Relaxed structures from a DFT study of an O vacancy near the interface of amorphous SiO2 on amorphous InGaZnO4 (model 2)

They can include metastable forms and reference structures, such as a clean host or a free molecule. Learned potentials proposed many of the starting structures, and made any amorphous part.

A periodic cell (Ga40In40O299Si70Zn40, charge +1, net moment 1 μB), relaxed in HSE06:
489
Lattice="11 11 0 -11 11 0 0 0 26.7144" pbc="T T T"
In -2.685 16.68 0.024
In -2.665 5.72 0.068
In -0.011 9.045 0.075
O -7.498 9.079 0.093
O 3.529 9.069 0.126
O -4.064 12.403 0.111
O 6.938 12.418 0.135
In -0.015 20.031 0.056
Zn -2.005 12.142 0.201
Zn 8.988 12.148 0.218
O -3.79 3.914 0.542
O -3.795 14.893 0.517
Zn -0.314 3.513 0.63
Zn -0.316 14.513 0.616
O -4.306 6.888 0.729
O 6.71 6.868 0.726
O -4.197 9.449 0.917
O 6.816 9.44 0.895
Zn -5.141 11.107 0.926
Zn 5.863 11.094 0.916
O 9.734 10.548 0.971
O -1.262 10.554 0.988
Ga -8.469 10.526 1.106
Ga 2.541 10.54 1.102
Zn 2.683 7.583 1.225
Zn 2.679 18.583 1.223
O -1.239 7.852 1.333
O -1.217 18.854 1.339
Zn 2.32 2.573 1.734
O 3.974 6.264 1.707
O -1.521 13.39 1.743
Zn 2.314 13.592 1.725
O 3.977 17.282 1.72
O -1.514 2.392 1.768
O 1.454 9.187 1.8
O -6.781 11.018 1.795
O 4.229 11.029 1.797
O 1.463 20.173 1.818
O 0.969 4.078 2.034
O 0.955 15.087 2.027
O -1.966 16.33 2.047
O -1.962 5.337 2.069
O -9.378 11.855 2.159
O 1.631 11.868 2.152
Zn -0.282 6.541 2.321
In -2.496 9.24 2.264
In 8.513 9.229 2.251
Zn -0.272 17.524 2.308
Zn -0.447 0.741 2.425
Zn -0.446 11.759 2.419
In -3.111 3.445 2.591
In -5.258 6.665 2.603
In 5.741 6.652 2.588
In -3.106 14.437 2.583
O 1.496 6.843 2.938
O -7.508 14.345 2.986
O 3.493 14.359 2.974
O 1.5 17.833 2.95
In 2.852 5.273 3.188
In 2.871 16.285 3.213
O 7.47 7.649 3.442
O -4.395 13.029 3.384
O 6.607 13.038 3.403
O -3.534 7.651 3.46
Ga -6.445 10.276 3.476
Ga 4.561 10.28 3.478
O -2.075 10.817 3.542
O 8.947 10.803 3.535
Ga 1.63 8.605 3.618
Ga 1.633 19.591 3.641
O -4.24 5.082 3.668
O -7.472 8.775 3.739
O 3.527 8.774 3.698
O -4.238 16.08 3.652
In 0.075 3.615 3.834
Ga -2.509 5.996 3.813
O -4.651 10.205 3.777
O 6.362 10.215 3.764
In 0.086 14.641 3.843
Ga -2.5 16.991 3.795
Zn -6.192 13.412 4.008
Zn 4.801 13.426 4.015
O 0.154 1.642 4.234
O 0.155 12.661 4.217
Zn -9.09 11.818 4.257
Zn 1.913 11.842 4.253
O -1.854 4.06 4.381
O 4.451 6.272 4.412
O -0.925 6.715 4.397
Ga -3.638 11.675 4.411
Ga 7.389 11.67 4.384
O -1.851 15.061 4.381
O 4.46 17.284 4.429
O -0.918 17.695 4.402
O -7.141 11.638 4.503
O 3.862 11.646 4.503
O 0.913 10.022 4.602
O 0.916 21.01 4.633
O 1.548 4.652 5.068
Zn -4.126 8.698 5.115
Zn 6.897 8.698 5.099
Zn -0.908 11.139 5.133
O 1.542 15.667 5.103
Zn 10.105 11.108 5.155
Ga -5.259 16.164 5.335
Ga 3.718 7.735 5.426
Ga 5.738 16.151 5.355
Ga -7.28 7.731 5.463
O 1.791 7.798 5.532
O -2.391 12.35 5.646
O 8.611 12.32 5.646
O -6.426 14.668 5.582
O 4.551 14.686 5.571
O 1.793 18.791 5.551
O 5.021 9.037 5.915
O -5.968 9.019 5.986
Ga 2.774 3.603 6.097
In 0.261 6.363 6.065
O 6.657 6.746 6.146
O -2.711 9.555 6.127
O 8.305 9.56 6.131
Ga 2.776 14.643 6.146
In 0.257 17.357 6.098
O -4.343 6.707 6.177
O -4.839 11.969 6.268
O 6.167 11.979 6.319
O -8.641 12.798 6.275
O 2.335 12.841 6.274
In -2.014 3.229 6.367
Ga 1.084 9.509 6.441
In -2.003 14.258 6.386
O -3.963 15.247 6.436
O -3.976 4.205 6.465
In -6.703 11.087 6.523
In 4.316 11.091 6.512
Ga 1.105 20.491 6.477
O -0.006 11 6.912
O 3.984 6.708 7.016
O 3.964 17.689 7.035
O 0.012 21.985 6.952
O -1.459 5.316 7.064
O -1.461 16.341 7.11
O 2.692 9.911 7.223
O -0.141 3.019 7.303
O -8.294 9.884 7.284
Zn -3.141 11.376 7.28
Zn 7.852 11.363 7.287
Zn -4.846 13.691 7.272
Ga -3.269 16.817 7.349
Ga 0.894 1.518 7.414
Ga -3.264 5.771 7.373
O -0.124 8.346 7.44
Ga 0.874 12.523 7.405
Zn 6.193 13.661 7.378
O -0.156 14.038 7.377
O -0.123 19.321 7.443
Zn -5.44 7.744 7.493
Zn 5.559 7.807 7.452
Ga -1.953 8.819 7.581
Ga -1.933 19.838 7.594
O 2.786 4.106 7.847
O 2.859 15.118 7.911
O 1.043 6.098 8.122
O -2.947 13.278 8.135
O 8.112 13.268 8.17
O 1.072 17.087 8.159
Ga 2.943 5.929 8.277
O -2.754 7.373 8.397
Ga 2.988 16.952 8.376
O -2.792 18.428 8.407
Zn -0.121 4.551 8.466
O -6.593 11.611 8.608
O 4.34 11.664 8.594
Zn -0.095 15.554 8.584
O -2.596 10.111 8.79
O 8.42 10.134 8.81
O 5.495 8.978 8.898
Zn 3.323 13.509 8.898
Zn -7.645 13.567 8.915
O -5.607 14.079 9.008
O -3.727 5.188 9.14
O -5.535 8.712 9.077
In 3.521 9.704 9.111
O 1.601 12.505 9.099
O -9.36 12.593 9.105
O 5.469 14.002 9.13
O -3.823 16.303 9.1
Ga 0.668 7.836 9.2
In -7.409 9.671 9.167
Ga 0.675 18.784 9.217
O 2.583 7.734 9.438
O 2.594 18.695 9.545
Ga -2.323 2.716 9.837
O 4.064 5.637 9.769
Ga -2.394 13.708 9.809
O 4.229 16.739 9.804
Ga -2.23 6.181 9.861
Ga -5.355 15.668 9.909
Ga -2.28 17.204 9.856
O 0.572 9.599 10.022
Zn -1.121 10.559 10.002
Zn 9.92 10.585 9.984
Ga 5.698 15.619 9.972
O 0.554 20.547 10.008
O -1.355 4.388 10.142
O -1.509 15.4 10.134
In 7.051 8.953 10.241
O -0.985 1.523 10.268
O -0.619 7.088 10.269
In -3.904 8.942 10.293
O -1.071 12.5 10.261
O -0.65 18.065 10.261
In -5.678 12.325 10.392
In 5.185 12.239 10.465
Ga 0.77 1.976 10.636
Ga 0.666 12.997 10.571
O -7.263 13.588 10.916
O 3.674 13.603 10.892
Ga 3.632 7.006 10.997
O 3.537 10.585 11.005
O 1.023 14.782 10.972
O -7.49 10.504 11.058
O -3.659 13.204 11.084
Ga 3.723 18.024 11.131
O -3.074 7.109 11.228
O 7.466 13.178 11.186
O -3.066 18.182 11.243
O -4.827 10.63 11.26
O 5.318 7.787 11.423
O 1.193 3.596 11.456
O -2.213 9.713 11.513
O 8.79 9.767 11.523
O 6.145 10.613 11.464
In -9.393 9.98 11.741
Ga 2.73 14.859 11.73
O -5.096 15.82 11.744
In 1.604 10.126 11.752
O 5.93 15.727 11.804
Ga 2.99 3.877 11.901
O -5.689 7.816 11.886
Zn -0.444 15.706 11.933
Zn -0.309 4.722 11.962
O 0.87 0.903 12.119
O 2.702 8.233 12.119
O 0.969 12.108 12.148
O 3.017 16.635 12.246
O 3.053 5.699 12.319
In -1.287 7.951 12.293
In -1.338 18.981 12.315
O 2.709 19.186 12.268
In -3.27 11.433 12.357
In 7.85 11.462 12.368
In 4.465 9.455 12.524
In -6.573 9.589 12.732
Zn 6.879 14.349 12.727
Zn -4.171 14.414 12.685
In -4.291 6.42 12.81
In -4.35 17.55 12.763
O -0.137 6.332 12.906
O -0.257 17.33 12.888
Zn 1.587 7.032 13.234
Zn 1.466 18 13.187
O 0.373 9.049 13.312
O 0.338 20.072 13.357
O -4.695 12.744 13.453
O 2.617 14.418 13.511
O -0.845 3.474 13.609
O 6.308 12.672 13.572
O -7.313 14.582 13.615
O -3.019 15.77 13.575
O -3.095 4.719 13.735
O -0.723 14.517 13.654
In 0.394 1.853 13.834
O -8.469 10.387 13.801
O 2.555 10.366 13.771
O -1.922 11.667 13.797
O -2.775 7.557 13.865
O 9.171 11.592 13.933
In 0.894 13.171 13.915
O -2.914 18.696 13.932
O 5.216 8.003 14.006
O -5.344 10.374 14.135
In 4.169 5.614 14.238
In 3.519 16.099 14.269
O -5.682 6.22 14.458
Si -9.764 9.817 14.523
Si 1.217 9.842 14.484
O 5.357 10.48 14.508
Si -1.934 15.1 14.602
Si -1.927 4.094 14.671
Si -5.302 11.88 14.692
Si 5.617 12.07 14.896
O 2.667 6.816 15.04
O 0.256 11.081 14.959
Si -7.665 13.78 14.991
O 1.775 2.562 15.097
O -10.71 11.049 15.131
Si -1.389 10.964 15.11
O -6.745 12.477 15.136
O 2.214 17.51 15.054
Si 5.376 9.008 15.264
O -1.939 9.476 15.343
Si 9.649 10.861 15.284
O 4.198 12.712 15.263
Si -2.765 8.102 15.387
O -2.779 13.96 15.387
O -2.653 2.906 15.501
Si 8.179 8.192 15.471
O -1.656 20.312 15.468
O -6.912 8.219 15.659
O -1.185 4.974 15.824
Si -5.634 7.233 15.757
O -4.329 8.139 15.832
O 1.473 8.959 15.805
O 1.611 13.502 15.756
O -1.345 16.003 15.83
O 1.504 19.896 15.809
O 3.931 4.001 16.008
O 6.789 8.868 15.983
O -4.34 11.977 15.999
Si 2.584 18.736 16.06
Si 2.703 7.985 16.18
O 4.113 8.811 16.219
O 6.593 12.122 16.183
Si 3.127 13.509 16.174
O 3.825 15.074 16.219
O -1.728 11.796 16.442
Si -3.007 12.771 16.449
O -2.073 7.236 16.547
O 9.163 11.662 16.585
Si 8.01 12.794 16.604
O -2.517 18.127 16.609
O -5.823 6.227 17.013
Si -1.599 5.83 17.148
Si -1.948 16.727 17.151
Si 4.678 15.769 17.475
Si -6.921 14.668 17.614
O 2.613 18.394 17.617
O 2.52 7.49 17.68
O 3.157 12.984 17.683
O -7.924 13.389 17.664
O 5.932 14.844 17.808
O -3.192 15.924 17.811
O -2.785 5.071 17.945
O -3.089 13.31 17.961
O -5.385 14.419 17.994
O 8.013 13.416 18.083
O -0.443 6.121 18.236
O 0.733 0.869 18.34
O -0.83 17.032 18.272
O 0.751 11.801 18.427
Si -3.619 3.83 18.54
O 3.595 4.879 18.54
Si -3.851 14.614 18.504
Si -9.009 12.861 18.748
O 3.712 15.845 18.734
Si 2.016 12.788 18.806
Si 2.586 7.916 19.235
Si 2.496 18.867 19.158
O -1.113 20.825 19.234
O 1.311 3.191 19.348
O -1.117 9.786 19.262
O 1.398 14.204 19.278
O -8.093 9.411 19.371
O 2.993 9.453 19.485
Si 10.856 11.123 19.519
Si -0.14 11.066 19.579
O 0.994 18.497 19.565
Si -0.273 17.517 19.716
Si -0.129 6.551 19.777
O 1.152 7.521 19.837
O -8.042 12.045 19.763
O 3.692 7.035 19.988
O 2.902 12.086 19.966
O -3.727 3.892 20.134
Si 3.824 5.443 20.053
O -3.718 14.687 20.108
O 3.494 18.042 20.102
Si 3.769 16.47 20.233
O -1.078 1.188 20.322
Si -8.422 10.613 20.411
O -1.081 12.144 20.358
O -1.301 7.446 20.456
Si 2.564 10.616 20.536
O 0.119 16.164 20.532
O -1.331 18.479 20.486
O 0.143 5.18 20.611
Si -1.701 9.007 20.604
O 0.968 10.53 20.643
O -10.016 10.613 20.569
O -5.713 16.19 20.603
Si -1.695 20.052 20.588
Si 1.276 4.027 20.728
Si 1.237 14.994 20.683
O 5.224 16.344 20.846
O 7.716 9.133 20.938
O 2.707 4.742 20.981
O -3.292 9.06 20.951
O 2.64 15.704 21.08
Si -4.54 15.375 21.327
Si 6.457 15.486 21.403
O -1.18 9.995 21.835
O 9.857 10.038 21.805
O -7.76 10.514 21.848
Si -1.617 11.601 21.796
Si 9.415 11.641 21.775
O 0.946 13.862 21.792
O 1.07 2.909 21.867
O -3.236 11.54 21.893
O 7.8 11.586 21.912
O 3.211 10.495 21.979
O -3.625 5.474 22.244
Si -3.749 10.01 22.215
Si 7.27 10.058 22.222
O -5.231 14.245 22.241
O -3.643 16.386 22.178
O -5.337 9.868 22.294
O 5.681 9.921 22.314
O 5.84 14.274 22.264
O -0.937 1.565 22.918
Si -6.609 10.59 22.958
Si 4.418 10.624 23.017
O -0.988 12.523 22.954
Si 0.48 2.289 23.222
Si 0.433 13.269 23.194
O -2.268 18.383 23.328
O -1.381 4.983 23.429
O -2.174 7.399 23.379
O -6.163 12.079 23.375
O 4.864 12.121 23.396
O -1.386 16.002 23.388
Si -2.734 5.88 23.523
Si -2.776 16.844 23.466
Si -5.752 13.61 23.607
Si 5.286 13.649 23.624
O -3.152 9.724 23.701
O 7.88 9.74 23.698
O 1.361 12.226 24.032
O -9.627 12.221 24.06
O -7.104 14.332 24.186
O 3.933 14.378 24.189
O 0.446 14.487 24.235
O 0.464 3.488 24.285
O 0.931 6.01 24.3
O -7.157 9.853 24.272
O 0.928 17.004 24.296
Si -2.131 8.662 24.39
O 3.917 9.907 24.36
Si -2.141 19.623 24.363
Si -0.232 4.905 24.531
Si -0.244 15.904 24.497
O -4.592 13.798 24.732
O 3.213 7.354 24.798
O 6.438 13.83 24.758
O 3.223 18.323 24.802
O -0.694 20.083 24.827
O -3.474 5.632 24.904
O -0.703 9.17 24.86
O -3.502 16.582 24.854
Si -7.013 8.655 25.335
Si 2.056 6.384 25.398
Si 4.005 8.657 25.363
Si 2.05 17.373 25.399
O 5.582 8.305 25.457
O -5.426 8.352 25.454
Si 1.182 1.279 25.682
Si 3.434 3.521 25.718
Si 1.192 12.279 25.657
Si 3.445 14.529 25.717
O -2.85 8.172 25.788
O -2.845 19.129 25.769
O 2.759 4.971 25.915
O 2.746 15.964 25.93
O -0.812 15.912 26.036
O -0.794 4.928 26.07
O -0.239 1.837 26.206
O -0.226 12.836 26.192
O 2.346 2.38 26.278
O -9.493 10.82 26.28
O 1.534 10.827 26.265
O 2.358 13.379 26.251
Si -4.674 13.862 26.352
Si 6.335 13.881 26.377
Si -4.268 8.236 26.544
Si 6.745 8.214 26.538
O 1.314 7.159 26.6
O 1.31 18.155 26.599
O -6.269 14.157 26.66
O 4.736 14.167 26.669

A periodic cell (Ga40In40O299Si70Zn40), relaxed in HSE06:
489
Lattice="11 11 0 -11 11 0 0 0 26.7144" pbc="T T T"
In -2.696 16.677 0.017
In -2.652 5.725 0.083
In -0.006 9.045 0.081
O -7.498 9.079 0.094
O 3.534 9.077 0.128
O -4.063 12.394 0.1
O 6.938 12.418 0.134
In -0.014 20.031 0.066
Zn -2.003 12.133 0.197
Zn 8.989 12.146 0.22
O -3.786 3.914 0.539
O -3.797 14.886 0.502
Zn -0.312 3.507 0.633
Zn -0.327 14.514 0.615
O -4.297 6.891 0.732
O 6.698 6.869 0.715
O 6.825 9.444 0.893
O -4.199 9.451 0.921
Zn 5.871 11.099 0.935
O 9.735 10.548 0.975
O -1.259 10.55 0.991
Zn -5.133 11.115 0.951
Ga -8.471 10.528 1.107
Ga 2.542 10.548 1.107
Zn 2.686 7.591 1.228
Zn 2.679 18.583 1.227
O -1.245 7.842 1.325
O -1.217 18.857 1.347
Zn 2.317 2.567 1.741
O 3.97 6.262 1.695
O -1.532 13.384 1.729
Zn 2.304 13.597 1.726
O 3.981 17.283 1.718
O -1.518 2.39 1.764
O 1.451 9.193 1.795
O -6.784 11.018 1.797
O 4.23 11.034 1.802
O 1.46 20.174 1.816
O 0.966 4.072 2.037
O 0.944 15.087 2.022
O -1.975 16.326 2.032
O -1.96 5.329 2.075
O -9.381 11.852 2.161
O 1.632 11.872 2.155
Zn -0.287 6.54 2.328
In -2.499 9.234 2.267
In 8.513 9.23 2.262
Zn -0.276 17.517 2.31
Zn -0.454 0.739 2.435
Zn -0.45 11.761 2.421
In -3.116 3.435 2.594
In -5.256 6.662 2.605
In 5.735 6.65 2.58
In -3.114 14.429 2.577
O 1.495 6.847 2.925
O 1.502 17.833 2.938
O -7.494 14.35 2.964
O 3.498 14.366 2.955
In 2.846 5.27 3.178
In 2.874 16.289 3.219
O 7.467 7.643 3.434
O -4.406 13.014 3.364
O 6.601 13.032 3.407
O -3.532 7.642 3.462
Ga -6.454 10.268 3.477
Ga 4.559 10.28 3.483
O -2.088 10.813 3.538
O 8.936 10.805 3.541
Ga 1.625 8.607 3.617
O -4.246 16.074 3.635
Ga 1.623 19.586 3.643
O -4.245 5.075 3.669
O -7.483 8.771 3.743
O 3.522 8.774 3.684
In 0.07 3.61 3.839
Ga -2.513 5.983 3.82
O -4.659 10.191 3.767
O 6.361 10.213 3.761
In 0.082 14.648 3.845
Ga -2.506 16.983 3.785
Zn -6.199 13.404 4.001
Zn 4.791 13.425 4.01
O 0.143 1.636 4.227
O 0.139 12.663 4.201
Zn -9.1 11.811 4.274
Zn 1.905 11.854 4.275
O -1.862 4.054 4.382
O 4.446 6.271 4.395
O -0.927 6.709 4.39
Ga -3.658 11.668 4.418
Ga 7.372 11.671 4.415
O -1.862 15.058 4.365
O 4.459 17.286 4.43
O -0.918 17.681 4.386
O -7.146 11.63 4.503
O 3.861 11.645 4.51
O 0.903 10.026 4.593
O 0.904 21.003 4.633
O 1.548 4.649 5.05
Zn -4.133 8.69 5.115
Zn 6.904 8.691 5.099
Zn -0.919 11.138 5.126
O 1.537 15.675 5.091
Zn 10.095 11.093 5.161
Ga -5.267 16.163 5.323
Ga 3.714 7.735 5.412
Ga 5.732 16.142 5.359
Ga -7.292 7.728 5.469
O 1.786 7.798 5.515
O 1.779 18.782 5.547
O -2.395 12.352 5.634
O -6.434 14.664 5.569
O 4.535 14.687 5.555
O 8.617 12.318 5.655
O 5.022 9.033 5.895
O -5.968 9.007 5.986
Ga 2.764 3.597 6.086
In 0.251 6.369 6.064
O 6.653 6.744 6.129
O 8.311 9.549 6.134
O -2.715 9.551 6.116
Ga 2.764 14.65 6.14
In 0.24 17.358 6.107
O -4.349 6.696 6.179
O -4.838 11.955 6.228
O 2.294 12.858 6.24
O 6.186 11.97 6.309
O -8.654 12.792 6.257
In -2.016 3.225 6.374
Ga 1.073 9.514 6.433
In -2.011 14.259 6.378
O -3.967 15.244 6.407
O -3.989 4.192 6.471
In -6.701 11.067 6.522
In 4.338 11.07 6.508
Ga 1.089 20.48 6.485
O -0.016 11.006 6.902
O 0.01 21.98 6.949
O 3.985 6.709 6.99
O 3.947 17.687 7.037
O -1.468 5.306 7.053
O -1.468 16.346 7.086
O 2.689 9.909 7.195
Zn -4.854 13.683 7.229
O -0.134 3.016 7.292
O -8.3 9.863 7.276
Zn -3.142 11.377 7.275
Zn 7.872 11.359 7.309
Ga -3.271 16.82 7.335
Ga 0.892 1.509 7.416
Ga -3.269 5.76 7.378
Zn 5.56 7.805 7.449
O -0.138 8.342 7.416
Ga 0.855 12.535 7.399
Zn 6.206 13.644 7.404
O -0.171 14.053 7.375
O -0.144 19.311 7.446
Zn -5.448 7.728 7.499
Ga -1.967 8.815 7.578
Ga -1.959 19.826 7.619
O 2.76 4.111 7.829
O 2.865 15.125 7.901
O 1.031 6.097 8.098
O -2.957 13.271 8.116
O 8.117 13.267 8.177
O 1.054 17.077 8.167
Ga 2.937 5.937 8.253
O -2.752 7.362 8.395
Ga 2.975 16.958 8.388
O -2.836 18.42 8.415
Zn -0.115 4.544 8.463
O -6.561 11.555 8.593
O 4.316 11.682 8.563
Zn -0.13 15.561 8.608
O -2.62 10.106 8.779
O 8.403 10.126 8.824
O 5.498 9.027 8.854
Zn 3.307 13.518 8.886
Zn -7.652 13.59 8.914
O -5.637 14.053 8.947
O -3.73 5.186 9.144
O -5.552 8.671 9.094
In 3.507 9.693 9.087
O 1.589 12.518 9.084
O -9.332 12.572 9.09
O -3.818 16.262 9.056
Ga 0.66 7.833 9.183
In -7.421 9.652 9.167
O 5.483 13.989 9.155
Ga 0.64 18.765 9.234
O 2.57 7.732 9.396
O 2.574 18.676 9.55
O 4.085 5.651 9.704
Ga -2.297 2.7 9.847
Ga -2.404 13.691 9.796
O 4.233 16.736 9.804
Ga -2.226 6.17 9.865
Ga -5.362 15.64 9.857
Ga -2.342 17.186 9.891
O 0.547 9.602 9.973
Zn -1.149 10.558 9.993
Zn 9.884 10.556 10.024
Ga 5.701 15.615 9.988
O 0.529 20.525 10.022
O -1.342 4.384 10.129
O -1.534 15.381 10.142
O -0.951 1.501 10.207
O -1.065 12.495 10.234
O -0.613 7.077 10.262
In -3.923 8.921 10.312
In 6.982 8.917 10.29
O -0.71 18.057 10.253
In -5.674 12.312 10.37
In 5.134 12.23 10.457
Ga 0.79 1.95 10.624
Ga 0.663 13.006 10.567
O -7.26 13.567 10.898
O 3.647 13.62 10.875
Ga 3.622 6.986 10.973
O -7.52 10.498 11.048
O 3.494 10.598 10.96
O -3.667 13.139 11.048
O 1.004 14.795 10.967
Ga 3.732 18.023 11.133
O -3.059 7.096 11.236
O 7.531 13.188 11.219
O -4.857 10.607 11.274
O -3.13 18.137 11.294
O 1.206 3.573 11.425
O 5.279 7.808 11.362
O -2.229 9.7 11.502
O 8.733 9.747 11.55
O 6.101 10.652 11.474
O -5.065 15.748 11.647
In 1.563 10.113 11.715
Ga 2.708 14.873 11.728
In -9.412 9.961 11.751
O 5.947 15.736 11.817
Ga 3.009 3.868 11.893
Zn -0.259 4.732 11.946
O -5.677 7.814 11.892
Zn -0.485 15.677 11.966
O 0.843 0.886 12.119
O 2.649 8.221 12.078
O 0.982 12.113 12.135
O 3.054 5.678 12.247
O 3.024 16.64 12.244
In -1.255 7.944 12.293
O 2.721 19.187 12.268
In -3.284 11.407 12.368
In 7.808 11.458 12.409
In -1.408 18.946 12.362
In 4.398 9.47 12.488
Zn -4.14 14.409 12.641
In -6.571 9.605 12.717
Zn 6.94 14.375 12.723
In -4.275 6.427 12.827
In -4.449 17.497 12.845
O -0.089 6.337 12.905
O -0.254 17.325 12.874
Zn 1.696 6.899 13.237
Zn 1.452 18.019 13.182
O 0.318 9.13 13.261
O 0.332 20.049 13.375
O -4.674 12.749 13.451
O 2.63 14.432 13.509
O -2.902 15.708 13.479
O -0.794 3.506 13.609
O 6.368 12.742 13.622
O -7.369 14.559 13.614
O -3.055 4.744 13.749
O 2.551 10.376 13.733
O -0.644 14.49 13.697
In 0.402 1.85 13.838
O -8.483 10.384 13.802
O -1.891 11.676 13.771
O -2.753 7.565 13.867
O 5.278 8.293 13.922
In 0.953 13.139 13.928
O 9.146 11.585 13.962
O -2.907 18.677 13.971
O -5.33 10.378 14.122
In 4.403 5.553 14.286
In 3.526 16.117 14.265
Si 1.218 9.83 14.442
O -5.669 6.229 14.483
Si -9.776 9.816 14.532
Si -1.891 15.08 14.588
Si -1.866 4.137 14.671
O 5.331 10.66 14.678
Si -5.293 11.885 14.683
O 2.77 6.758 15.011
O 0.29 11.081 14.977
Si 5.657 12.215 14.971
Si -7.68 13.759 14.985
O 2.22 17.535 15.04
O 1.768 2.508 15.143
O -10.723 11.047 15.136
Si -1.36 10.983 15.09
O -6.742 12.462 15.124
Si 5.38 9.146 15.269
O -1.931 9.504 15.325
Si 9.637 10.863 15.312
O 4.254 12.922 15.277
Si -2.751 8.132 15.38
O -2.765 13.97 15.39
O -2.534 2.942 15.532
Si 8.16 8.206 15.496
O -1.657 20.315 15.511
O -6.907 8.239 15.662
O 1.486 8.884 15.712
O -1.144 5.047 15.815
Si -5.622 7.264 15.766
O -4.317 8.172 15.819
O 1.627 13.543 15.778
O -1.357 16.026 15.816
O 1.509 19.911 15.83
O 3.934 3.952 16.015
O 6.788 8.918 15.995
O -4.327 11.979 15.992
Si 2.743 7.946 16.12
Si 2.59 18.749 16.056
O 4.123 8.81 16.205
Si 3.136 13.604 16.209
O 6.617 12.288 16.266
O 3.774 15.19 16.282
O -1.705 11.81 16.425
Si -2.993 12.774 16.439
O -2.056 7.294 16.559
O 9.17 11.673 16.62
Si 8.077 12.863 16.646
O -2.553 18.138 16.644
Si -1.572 5.885 17.143
O -5.794 6.295 17.053
Si -1.965 16.732 17.142
Si 4.702 15.835 17.502
O 2.518 7.493 17.639
Si -6.911 14.636 17.614
O 2.624 18.385 17.613
O 3.185 13.029 17.701
O -7.909 13.356 17.696
O 5.967 14.894 17.762
O -3.193 15.909 17.811
O -2.766 5.144 17.945
O -3.076 13.296 17.96
O -5.378 14.391 18.008
O 8.092 13.504 18.12
O -0.414 6.158 18.232
O -0.843 17.028 18.267
O 0.739 0.866 18.361
O 0.769 11.833 18.427
Si -3.602 3.902 18.532
O 3.605 4.859 18.528
Si -3.843 14.598 18.503
Si 2.039 12.812 18.814
Si -9.007 12.86 18.772
O 3.792 15.871 18.803
Si 2.484 18.879 19.144
Si 2.609 7.923 19.187
O -1.12 20.828 19.243
O -8.115 9.428 19.345
O -1.11 9.813 19.255
O 1.427 14.228 19.291
O 1.312 3.197 19.354
O 3.014 9.462 19.452
Si 10.855 11.119 19.531
O 0.98 18.505 19.543
Si -0.123 11.087 19.57
Si -0.284 17.521 19.703
Si -0.1 6.577 19.773
O 1.185 7.539 19.827
O -8.058 12.054 19.814
O 3.717 7.04 19.938
Si 3.839 5.448 20.027
O 2.918 12.09 19.968
O -3.775 3.979 20.12
O -3.709 14.676 20.108
O 3.474 18.082 20.121
O -1.077 1.188 20.334
Si 3.774 16.518 20.288
Si -8.433 10.604 20.419
O -1.058 12.164 20.359
O -1.27 7.472 20.457
Si 2.581 10.61 20.515
O 0.116 16.176 20.529
O -1.336 18.481 20.487
O 0.159 5.203 20.607
Si -1.682 9.029 20.598
O 0.984 10.527 20.623
O -10.026 10.599 20.587
O -5.701 16.197 20.588
Si -1.699 20.053 20.595
Si 1.288 4.046 20.726
Si 1.242 15.017 20.691
O -3.273 9.073 20.947
O 7.713 9.136 20.949
O 2.72 4.761 20.97
O 5.202 16.426 20.969
O 2.631 15.743 21.107
Si -4.534 15.378 21.316
Si 6.448 15.531 21.427
O -1.163 10.015 21.831
O 9.852 10.037 21.817
O -7.759 10.463 21.849
Si -1.603 11.619 21.791
Si 9.419 11.642 21.786
O 0.952 13.878 21.796
O 1.076 2.936 21.874
O -3.223 11.554 21.885
O 7.803 11.59 21.93
O 3.222 10.474 21.96
Si -3.734 10.024 22.209
Si 7.276 10.061 22.236
O -5.235 14.258 22.236
O -3.635 16.388 22.167
O -3.599 5.487 22.262
O -5.321 9.877 22.291
O 5.688 9.922 22.333
O 5.853 14.288 22.264
O -0.928 1.573 22.922
Si -6.603 10.585 22.95
Si 4.415 10.627 23.011
O -0.982 12.539 22.954
Si 0.489 2.3 23.223
Si 0.441 13.281 23.196
O -6.181 12.087 23.341
O -2.262 18.383 23.328
O -1.362 4.992 23.439
O -2.154 7.411 23.39
O 4.852 12.133 23.37
O -1.381 16.002 23.384
Si -2.711 5.893 23.538
Si -2.773 16.843 23.459
Si -5.761 13.613 23.595
Si 5.288 13.655 23.616
O -3.137 9.738 23.695
O 7.887 9.74 23.711
O 1.367 12.233 24.028
O -9.62 12.226 24.057
O -7.107 14.334 24.183
O 3.938 14.386 24.185
O 0.455 14.496 24.24
O 0.475 3.49 24.296
O 0.948 6.013 24.3
O -7.136 9.862 24.279
O 0.928 17.012 24.294
Si -2.122 8.678 24.395
O 3.909 9.923 24.36
Si -2.134 19.619 24.368
Si -0.214 4.911 24.542
Si -0.242 15.91 24.498
O -4.598 13.783 24.72
O 3.228 7.361 24.799
O 6.439 13.825 24.754
O -3.505 16.578 24.843
O 3.221 18.332 24.795
O -0.688 20.078 24.834
O -3.451 5.643 24.917
O -0.695 9.188 24.866
Si -7.009 8.659 25.338
Si 2.072 6.391 25.399
Si 4.009 8.672 25.363
Si 2.052 17.38 25.395
O -5.424 8.344 25.458
O 5.589 8.331 25.45
Si 1.184 1.281 25.679
Si 3.435 3.521 25.717
Si 1.197 12.285 25.655
Si 3.448 14.535 25.714
O -2.848 8.193 25.788
O -2.841 19.119 25.771
O 2.771 4.976 25.915
O 2.751 15.972 25.922
O -0.815 15.917 26.032
O -0.778 4.934 26.079
O -0.239 1.834 26.202
O -0.225 12.836 26.186
O 2.36 13.388 26.246
O 2.345 2.384 26.277
O -9.488 10.823 26.276
O 1.543 10.835 26.263
Si -4.673 13.852 26.34
Si 6.338 13.882 26.374
Si -4.264 8.24 26.547
Si 6.748 8.22 26.537
O 1.323 7.167 26.596
O 1.312 18.157 26.597
O -6.267 14.149 26.652
O 4.739 14.173 26.664
